Relaxed structures from a DFT study of the aqueous equilibrium [Sn(H2PO4)(H2O)4]⁺ ⇌ [Sn(HPO4)(H2O)3] + H2O + H⁺; ligand, in any protonation state: phosphate

They can include metastable forms and fragments. Learned potentials proposed many of the starting structures.

A dissolved species (8 H, 7 O, 1 P and 1 Sn atoms, charge +1, singlet), relaxed in B3LYP-D4 in a continuum of water:
17
pbc="F F F"
Sn -0.68 1.116 1.518
O 1.177 0.161 1.005
P 1.682 -0.813 -0.063
O 3.139 -1.042 -0.146
O 1.142 -0.336 -1.484
O 0.855 -2.153 0.283
O -1.362 -1.243 1.707
O 0.4 2.825 0.06
O -1.394 0.566 -0.712
H -0.755 -1.809 1.181
H -2.087 -0.118 -0.746
H 0.854 2.428 -0.704
H -0.207 3.485 -0.315
H -1.735 1.324 -1.22
H -2.259 -1.436 1.388
H 1.027 -2.914 -0.298
H 0.202 -0.041 -1.453

A dissolved species (6 H, 6 O, 1 P and 1 Sn atoms, charge +1, singlet), relaxed in B3LYP-D4 in a continuum of water:
14
pbc="F F F"
Sn -1.839 -0.291 1.303
O -0.626 1.382 0.774
P 0.584 1.651 -0.133
O 0.221 1.166 -1.604
O 1.659 0.585 0.424
O 1.111 3.029 -0.18
O -1.427 -1.017 -0.923
O 0.165 -1.321 1.693
H -0.312 0.339 -1.61
H 2.524 0.589 -0.022
H -0.977 -1.881 -0.984
H -2.231 -1.097 -1.469
H 0.916 -0.864 1.242
H 0.233 -2.27 1.489

A dissolved species (8 H, 7 O, 1 P and 1 Sn atoms, charge +1, singlet), relaxed in B3LYP-D4 in a continuum of water:
17
pbc="F F F"
Sn -0.793 0.972 1.567
O 1.105 0.082 1.088
P 1.691 -0.797 -0.021
O 3.157 -0.981 -0.045
O 1.207 -0.23 -1.429
O 0.89 -2.181 0.184
O -1.461 -1.398 1.472
O 0.359 2.802 0.339
O -1.366 0.638 -0.75
H -0.799 -1.912 0.96
H -2.075 -0.013 -0.899
H 0.881 2.47 -0.412
H -0.222 3.488 -0.031
H -1.643 1.453 -1.207
H -2.319 -1.558 1.044
H 1.123 -2.891 -0.439
H 0.264 0.057 -1.423

A dissolved species (8 H, 7 O, 1 P and 1 Sn atoms, charge +1, singlet), relaxed in B3LYP-D4 in a continuum of water:
17
pbc="F F F"
Sn 0.043 2.105 -0.266
O 0.018 0.187 -1.282
P 0.048 -1.236 -0.74
O 1.613 -1.526 -0.531
O -0.719 -1.493 0.514
O -0.428 -2.135 -1.959
O -0.548 0.935 1.651
O -2.363 1.722 -0.635
O 2.311 1.199 0.331
H 2.572 1.361 1.253
H -2.65 0.816 -0.427
H 0.131 0.965 2.347
H -0.674 -0.03 1.423
H 2.357 0.23 0.21
H -0.578 -3.073 -1.747
H -2.949 2.304 -0.123
H 1.816 -2.33 -0.021

A dissolved species (10 H, 8 O, 1 P and 1 Sn atoms, charge +1, singlet), relaxed in B3LYP-D4 in a continuum of water:
20
pbc="F F F"
Sn 1.423 0.948 0.323
O -0.112 -0.286 -0.63
P -1.514 -0.745 -0.26
O -2.188 -1.438 -1.522
O -1.241 -1.918 0.806
O -2.454 0.283 0.261
O 1.107 -0.887 2.048
O 2.688 -0.77 -1.062
O 0.87 2.16 -1.834
O -0.634 1.999 1.355
H -1.661 -2.143 -1.94
H -2.033 -2.266 1.25
H 0.292 -1.393 1.849
H 0.984 -0.536 2.945
H 3.524 -1.047 -0.652
H 2.172 -1.587 -1.172
H -0.066 2.049 -2.073
H 1.009 3.121 -1.781
H -1.434 1.529 1.006
H -0.728 2.926 1.083

A dissolved species (8 H, 7 O, 1 P and 1 Sn atoms, charge +1, singlet), relaxed in B3LYP-D4 in a continuum of water:
17
pbc="F F F"
Sn 0.258 -0.127 1.82
O 1.865 0.603 0.483
P 2.059 0.835 -1.014
O 1.745 -0.526 -1.783
O 3.355 1.372 -1.483
O 0.824 1.819 -1.371
O -0.979 1.367 0.608
O -0.135 -1.613 -0.038
O -2.293 -0.825 1.922
H -1.06 -1.605 -0.345
H -2.399 -1.769 1.719
H -0.539 1.643 -0.233
H -1.873 1.051 0.39
H 0.063 -2.544 0.172
H -2.666 -0.718 2.812
H 1.024 -1.04 -1.351
H 0.752 2.077 -2.307

A dissolved species (10 H, 8 O, 1 P and 1 Sn atoms, charge +1, singlet), relaxed in B3LYP-D4 in a continuum of water:
20
pbc="F F F"
Sn 1.236 1.074 0.308
O -0.417 0.015 -0.643
P -1.697 -0.66 -0.17
O -2.505 -1.182 -1.437
O -1.155 -1.969 0.591
O -2.623 0.14 0.673
O 1.104 -0.825 1.887
O 2.466 -0.782 -0.755
O 1.342 1.714 -2.211
O -0.803 1.872 1.827
H -1.99 -1.718 -2.066
H -1.838 -2.489 1.051
H 0.372 -1.427 1.634
H 0.9 -0.536 2.792
H 2.997 -0.49 -1.516
H 3.095 -1.217 -0.153
H 0.456 1.681 -2.609
H 1.65 2.624 -2.357
H -1.59 1.369 1.506
H -1 2.805 1.648

A dissolved species with 12 outer waters (32 H, 19 O, 1 P and 1 Sn atoms, charge +1, singlet), relaxed in B3LYP-D4 in a continuum of water:
53
pbc="F F F"
Sn 0.501 2.374 -1.623
O -0.168 0.571 -2.614
P -0.493 -0.836 -2.099
O 0.909 -1.563 -2.026
O -1.197 -0.826 -0.759
O -1.327 -1.589 -3.186
O -0.312 1.466 0.368
O -1.734 2.911 -1.939
O 2.417 0.538 -0.825
H 2.189 0.454 0.13
H -2.344 2.174 -1.66
H 0.437 1.287 1.004
H -0.675 0.569 0.13
H 2.112 -0.297 -1.234
H -2.259 -1.947 -2.92
H -2.01 3.691 -1.38
H 0.917 -2.507 -1.633
O -0.487 -2.782 1.096
H 0.168 -2.421 1.734
H -0.752 -2.029 0.52
O 1.359 -1.808 2.943
H 1.067 -1.856 3.866
H 2.341 -1.956 2.963
O 0.865 -3.901 -0.934
H 0.405 -3.612 -0.097
H 1.745 -4.201 -0.661
O 4.073 -1.884 2.941
H 4.488 -2.42 2.249
H 4.283 -0.949 2.705
O -5.317 -0.527 -2
H -5.986 -0.774 -1.343
H -4.693 0.077 -1.525
O 4.438 0.79 2.299
H 4.783 0.907 1.375
H 4.973 1.367 2.864
O -3.326 0.961 -0.895
H -2.645 0.255 -0.797
H -3.351 1.407 -0.022
O -3.624 -2.534 -2.635
H -4.28 -1.829 -2.378
H -3.577 -3.133 -1.873
O 5.101 0.912 -0.343
H 4.17 0.79 -0.651
H 5.371 1.777 -0.685
O 1.718 0.695 1.88
H 1.514 -0.178 2.294
H 2.65 0.892 2.132
O -2.574 4.794 -0.208
H -1.883 5.404 0.094
H -2.65 4.115 0.503
O -2.694 2.538 1.355
H -2.85 2.443 2.307
H -1.787 2.198 1.191

A dissolved species with 12 outer waters (34 H, 20 O, 1 P and 1 Sn atoms, charge +1, singlet), relaxed in B3LYP-D4 in a continuum of water:
56
pbc="F F F"
Sn 0.508 0.012 0.335
O -0.843 -1.413 -0.563
P -2.34 -1.738 -0.46
O -2.706 -2.677 -1.668
O -2.565 -2.692 0.778
O -3.21 -0.512 -0.369
O -0.075 -1.851 2.406
O 2.127 -1.214 -1.17
O 0.134 1.063 -1.767
O -1.696 1.083 1.209
H -2.351 -2.387 -2.58
H -3.095 -2.307 1.56
H -0.706 -2.426 1.941
H -0.631 -1.277 2.982
H 2.401 -2.091 -0.783
H 1.716 -1.373 -2.049
H -0.815 1.378 -1.876
H 0.755 1.834 -1.85
H -2.394 0.594 0.703
H -1.763 2.027 0.912
O -3.804 -1.791 2.853
H -4.605 -1.287 2.642
H -3.169 -1.131 3.23
O 2.13 2.85 -1.636
H 2.522 3.336 -2.377
H 2.822 2.2 -1.326
O 2.697 -2.101 2.498
H 3.021 -1.188 2.34
H 1.719 -2.022 2.55
O -1.821 3.56 0.134
H -0.875 3.867 0.179
H -2.355 4.264 0.53
O 0.666 -0.96 -3.516
H 1.157 -0.675 -4.301
H 0.457 -0.134 -3.013
O 2.85 -3.435 0.139
H 3.759 -3.728 -0.026
H 2.871 -2.996 1.031
O -1.792 -2.02 -3.99
H -0.89 -1.622 -3.874
H -2.328 -1.325 -4.403
O 3.842 0.946 -0.783
H 3.844 0.892 0.198
H 3.351 0.137 -1.049
O 0.79 4.248 0.302
H 1.321 3.762 -0.374
H 1.136 3.949 1.157
O -1.815 -0.1 3.618
H -1.762 0.442 4.419
H -1.782 0.518 2.845
O -2.427 1.727 -1.913
H -2.384 2.444 -1.245
H -2.781 0.948 -1.427
O 3.673 0.535 2.008
H 3.023 1.155 2.378
H 4.486 0.703 2.511

A dissolved species (7 H, 7 O, 1 P and 1 Sn atoms, singlet), relaxed in B3LYP-D4 in a continuum of water:
16
pbc="F F F"
Sn 0.041 1.015 1.405
O -0.561 1.072 -0.691
P -0.373 0.044 -1.824
O 1.17 0.113 -2.251
O -1.21 0.221 -3.036
O -0.596 -1.394 -1.192
O 2.373 0.579 0.157
O -2.423 0.656 1.62
O 0.143 -1.1 1.234
H -2.725 -0.08 1.06
H -0.318 -1.414 -0.201
H 2.981 1.336 0.206
H 1.76 0.245 -1.466
H 2.851 -0.163 0.563
H -0.412 -1.547 1.893
H -2.702 0.42 2.521

A dissolved species (5 H, 6 O, 1 P and 1 Sn atoms, singlet), relaxed in B3LYP-D4 in a continuum of water:
13
pbc="F F F"
Sn -1.247 -1.492 1.183
O -0.185 -1.532 -0.649
P 0.446 -0.383 -1.506
O 1.686 0.045 -0.508
O -0.504 0.803 -1.571
O 1 -0.872 -2.805
O 0.614 -0.323 1.942
O -2.057 0.494 0.415
H -1.472 0.765 -0.392
H 0.434 0.461 2.489
H -2.047 1.229 1.052
H 2.181 0.823 -0.815
H 1.15 -0.018 1.164

A dissolved species (3 H, 5 O, 1 P and 1 Sn atoms, singlet), relaxed in B3LYP-D4 in a continuum of water:
10
pbc="F F F"
Sn -0.861 -1.462 -1.138
O -0.912 -0.977 1.002
P 0.629 -0.728 1.151
O 0.845 0.867 1.228
O 1.296 -1.322 2.336
O 1.133 -1.193 -0.258
O -0.718 0.91 -1.33
H 0.425 1.321 0.472
H -1.579 1.366 -1.331
H -0.258 1.218 -2.132

A dissolved species (7 H, 7 O, 1 P and 1 Sn atoms, singlet), relaxed in B3LYP-D4 in a continuum of water:
16
pbc="F F F"
Sn -1.186 0.801 -1.293
O 0.211 1.397 0.197
P 1.068 0.573 1.208
O 1.519 -0.739 0.579
O -0.094 0.202 2.316
O 2.133 1.392 1.866
O -2.357 -0.041 0.76
O 0.92 1.056 -2.645
O -0.248 -1.295 -1.167
H 0.9 0.58 -3.493
H -1.67 -0.107 1.465
H -0.867 -1.967 -0.834
H 1.685 0.692 -2.168
H 0.213 -0.401 3.012
H -2.726 -0.933 0.661
H 0.5 -1.209 -0.463

A dissolved species (7 H, 7 O, 1 P and 1 Sn atoms, singlet), relaxed in B3LYP-D4 in a continuum of water:
16
pbc="F F F"
Sn 1.599 -0.976 -0.012
O 0.707 0.955 -0.034
P -0.756 1.317 -0.467
O -0.921 1.164 -1.96
O -1.736 0.536 0.393
O -0.915 2.896 -0.172
O -0.507 -1.743 0.535
O 0.549 -1.061 -2.271
O 1.475 -0.427 2.429
H -0.904 3.12 0.774
H -0.868 -2.373 -0.11
H -1.126 -0.932 0.527
H -0.016 -0.238 -2.343
H 1.218 -0.993 -2.971
H 0.614 -0.047 2.675
H 1.588 -1.199 3.009

A dissolved species (7 H, 7 O, 1 P and 1 Sn atoms, singlet), relaxed in B3LYP-D4 in a continuum of water:
16
pbc="F F F"
Sn 0.852 -1.572 0.287
O -0.718 1.771 -2.214
P -1.099 0.793 -1.149
O -0.221 -0.509 -1.191
O -1.122 1.305 0.291
O -2.599 0.301 -1.531
O 1.227 0.549 1.2
O -1.319 -1.122 1.56
O 2.728 -0.773 -1.171
H 2.62 0.16 -1.422
H -1.197 -1.148 2.523
H 1.3 0.549 2.169
H -1.467 -0.172 1.329
H -2.962 -0.35 -0.908
H 3.602 -0.824 -0.748
H 0.376 1.042 0.975

A dissolved species (7 H, 7 O, 1 P and 1 Sn atoms, singlet), relaxed in B3LYP-D4 in a continuum of water:
16
pbc="F F F"
Sn 0.354 -0.974 1.38
O 0.197 -1.693 -0.783
P -0.156 -0.781 -1.963
O 0.878 0.263 -2.26
O -1.585 -0.16 -1.672
O -0.356 -1.643 -3.289
O -1.435 0.035 0.862
O 1.682 0.676 0.284
O 0.483 1.177 2.98
H -1.665 0.017 -0.66
H -1.02 -2.351 -3.22
H -1.551 0.885 1.315
H 1.49 1.576 0.597
H 1.491 0.67 -0.697
H -0.156 1.079 3.705
H 1.347 1.224 3.421

A dissolved species with 12 outer waters (31 H, 19 O, 1 P and 1 Sn atoms, singlet), relaxed in B3LYP-D4 in a continuum of water:
52
pbc="F F F"
Sn 0.695 0.387 1.355
O -0.045 -0.305 -0.591
P 0.35 -1.541 -1.409
O 1.792 -1.264 -2.036
O -0.587 -1.898 -2.519
O 0.531 -2.741 -0.395
O 2.983 -0.173 0.021
O -1.656 0.028 1.983
O 1.022 -1.7 1.814
H -2.243 -0.294 1.239
H 0.762 -2.387 0.584
H 3.379 0.718 -0.14
H 2.408 -0.915 -1.32
H 3.511 -0.67 0.689
H 0.374 -2.012 2.485
H -1.967 0.957 2.159
O -0.778 3.573 0.047
H -0.763 3.108 -0.839
H -1.104 4.465 -0.145
O -2.993 -2.848 -1.482
H -2.646 -3.479 -0.813
H -2.18 -2.542 -1.944
O 1.835 3.87 0.881
H 0.897 3.75 0.587
H 1.861 3.493 1.774
O -1.603 -4.388 0.401
H -0.822 -3.858 0.132
H -1.8 -4.088 1.302
O 3.487 2.384 -0.67
H 4.322 2.86 -0.786
H 2.913 2.961 -0.097
O -2.155 0.286 -3.213
H -1.607 -0.511 -3.021
H -2.235 0.307 -4.178
O 1.965 1.607 -2.876
H 2.535 1.898 -2.128
H 1.904 0.64 -2.772
O -0.625 2.464 -2.383
H 0.302 2.169 -2.553
H -1.187 1.697 -2.646
O -3.392 -0.645 0.059
H -4.275 -0.725 0.451
H -3.279 -1.46 -0.498
O 3.713 -1.926 1.977
H 2.724 -1.926 2.063
H 4.044 -1.598 2.827
O -2.313 2.631 2.147
H -1.967 3.087 2.929
H -1.769 2.966 1.392
O -1.116 -2.154 3.615
H -1.483 -1.376 3.138
H -1.718 -2.884 3.405

A dissolved species with 12 outer waters (31 H, 19 O, 1 P and 1 Sn atoms, singlet), relaxed in B3LYP-D4 in a continuum of water:
52
pbc="F F F"
Sn 1.958 -0.178 -0.879
O 0.71 1.561 -0.644
P -0.843 1.703 -0.816
O -1.222 1.617 -2.277
O -1.514 0.651 0.078
O -1.224 3.155 -0.307
O 0.09 -1.412 -0.32
O 0.589 -0.259 -3.165
O 2.07 -0.009 1.528
H -1.121 3.298 0.695
H -0.239 -1.906 -1.139
H -0.628 -0.75 -0.086
H -0.128 0.402 -2.993
H 0.146 -1.133 -3.124
H 1.202 0.252 1.943
H 2.334 -0.886 1.928
O -0.326 0.767 2.498
H -0.862 0.649 1.668
H -0.742 0.207 3.171
O 2.452 3.578 0.15
H 1.775 2.93 -0.151
H 3.088 3.03 0.667
O 0.768 -3.691 1.057
H 0.424 -2.843 0.687
H 0.063 -4.024 1.634
O -3.318 -2.804 -2.187
H -3.62 -3.524 -1.613
H -3.513 -1.968 -1.683
O -3.792 1.361 -3.039
H -2.833 1.485 -2.811
H -3.794 0.945 -3.914
O -0.921 3.495 2.26
H -0.659 2.586 2.527
H -0.098 4.043 2.322
O 2.791 -2.423 2.435
H 2.086 -2.982 2.026
H 2.697 -2.549 3.391
O -3.825 -0.459 -0.922
H -3.005 -0.095 -0.509
H -3.967 0.14 -1.69
O -0.623 -2.718 -2.477
H -1.607 -2.828 -2.406
H -0.218 -3.585 -2.233
O 1.324 5.036 2.143
H 1.929 4.974 2.897
H 1.77 4.531 1.41
O 4.059 1.903 1.686
H 4.155 2.24 2.589
H 3.37 1.201 1.744
O 0.588 -4.968 -1.439
H 0.726 -4.601 -0.535
H 1.478 -5.148 -1.777

A dissolved species with 12 outer waters (33 H, 20 O, 1 P and 1 Sn atoms, singlet), relaxed in B3LYP-D4 in a continuum of water:
55
pbc="F F F"
Sn 1.502 0.52 1.105
O 0.963 -0.088 -1.063
P 0.904 -1.5 -1.663
O 2.396 -2.03 -1.815
O 0.233 -1.629 -2.997
O 0.183 -2.437 -0.613
O 3.555 -1.346 0.419
O -0.684 1.261 0.924
O 0.686 -1.399 1.643
H -1.318 0.66 0.436
H 0.316 -2.092 0.355
H 4.455 -0.947 0.493
H 2.946 -1.823 -0.995
H 3.451 -1.999 1.151
H -0.081 -1.295 2.236
H -1.169 1.519 1.742
O 0.727 0.904 3.787
H 1.43 0.513 4.328
H -0.018 0.267 3.839
O -2.291 3.643 -0.976
H -1.637 3.039 -1.408
H -1.757 4.232 -0.422
O -2.58 1.7 2.863
H -3.195 1.895 2.104
H -2.675 2.425 3.497
O -2.183 -0.282 -2.954
H -1.401 -0.873 -3.048
H -1.758 0.597 -2.825
O -1.565 -0.763 3.466
H -2.06 0.08 3.317
H -1.871 -1.103 4.321
O -0.594 1.909 -2.253
H -0.09 2.148 -3.069
H -0.028 1.257 -1.781
O 1.14 -0.273 -5.166
H 0.809 -0.785 -4.384
H 0.589 -0.564 -5.909
O -3.963 2.003 0.552
H -3.416 2.648 0.044
H -3.614 1.134 0.242
O 0.767 2.367 -4.589
H 0.938 1.421 -4.836
H 1.645 2.76 -4.47
O -2.565 -0.242 -0.23
H -2.476 -0.412 -1.199
H -2.628 -1.106 0.242
O 6.01 -0.135 0.536
H 6.749 -0.728 0.328
H 6.223 0.218 1.415
O 2.665 -3.026 2.391
H 1.861 -2.455 2.237
H 2.956 -2.819 3.291
O -2.638 -2.41 1.449
H -2.304 -1.888 2.214
H -3.536 -2.674 1.699
